Relaxed crystal structures

TlGeBr3 (Pnma), relaxed in r2SCAN+rVV10:
{"group": "Pnma", "cell": {"a": 9.197, "b": 4.144, "c": 15.564}, "sites": [["Tl", "4c", 0.0874, 0.25, 0.1671], ["Ge", "4c", 0.3426, 0.25, 0.9351], ["Br", "4c", 0.2012, 0.25, 0.7937], ["Br", "4c", 0.3333, 0.25, 0.5019], ["Br", "4c", 0.4739, 0.25, 0.1239]]}

TlSrI3 (Pnma), relaxed in r2SCAN+rVV10:
{"group": "Pnma", "cell": {"a": 8.915, "b": 4.916, "c": 18.324}, "sites": [["Tl", "4c", 0.1072, 0.25, 0.2081], ["Sr", "4c", 0.2624, 0.25, 0.9559], ["I", "4c", 0.1753, 0.25, 0.7814], ["I", "4c", 0.3684, 0.25, 0.5593], ["I", "4c", 0.51, 0.25, 0.0992]]}

CsSrI3 (Pnma), relaxed in r2SCAN+rVV10:
{"group": "Pnma", "cell": {"a": 10.505, "b": 4.904, "c": 17.806}, "sites": [["Cs", "4c", 0.0802, 0.25, 0.1744], ["Sr", "4c", 0.3325, 0.25, 0.9405], ["I", "4c", 0.197, 0.25, 0.7809], ["I", "4c", 0.3394, 0.25, 0.5076], ["I", "4c", 0.4713, 0.25, 0.1079]]}

TlBaBr3 (Pnma), relaxed in r2SCAN+rVV10:
{"group": "Pnma", "cell": {"a": 8.342, "b": 4.866, "c": 17.426}, "sites": [["Tl", "4c", 0.122, 0.25, 0.2085], ["Ba", "4c", 0.2603, 0.25, 0.9525], ["Br", "4c", 0.1645, 0.25, 0.7754], ["Br", "4c", 0.3658, 0.25, 0.5587], ["Br", "4c", 0.509, 0.25, 0.1021]]}

TlBaBr3 (Pnma), relaxed in r2SCAN+rVV10:
{"group": "Pnma", "cell": {"a": 12.399, "b": 4.779, "c": 12.024}, "sites": [["Ba", "4c", 0.9882, 0.25, 0.3075], ["Tl", "4c", 0.3082, 0.25, 0.5112], ["Br", "4c", 0.0467, 0.25, 0.8716], ["Br", "4c", 0.8912, 0.25, 0.5613], ["Br", "4c", 0.2274, 0.25, 0.2022]]}

TlSrI3 (Pnma), relaxed in r2SCAN+rVV10:
{"group": "Pnma", "cell": {"a": 12.901, "b": 4.879, "c": 12.709}, "sites": [["Sr", "4c", 0.9879, 0.25, 0.3106], ["Tl", "4c", 0.3078, 0.25, 0.5097], ["I", "4c", 0.0455, 0.25, 0.8646], ["I", "4c", 0.8915, 0.25, 0.5614], ["I", "4c", 0.228, 0.25, 0.2036]]}

TlSrI3 (Cmcm), relaxed in r2SCAN+rVV10:
{"group": "Cmcm", "cell": {"a": 4.697, "b": 15.108, "c": 11.87}, "sites": [["Sr", "4a", 0, 0, 0], ["Tl", "4c", 0, 0.2494, 0.25], ["I", "4c", 0, 0.9158, 0.25], ["I", "8f", 0, 0.6431, 0.0603]]}

TlSrI3 (Pnma), relaxed in r2SCAN+rVV10:
{"group": "Pnma", "cell": {"a": 9.016, "b": 11.926, "c": 7.908}, "sites": [["Sr", "4b", 0, 0, 0.5], ["Tl", "4c", 0.1106, 0.25, 0.9499], ["I", "4c", 0.4527, 0.25, 0.1549], ["I", "8d", 0.3212, 0.0673, 0.6583]]}
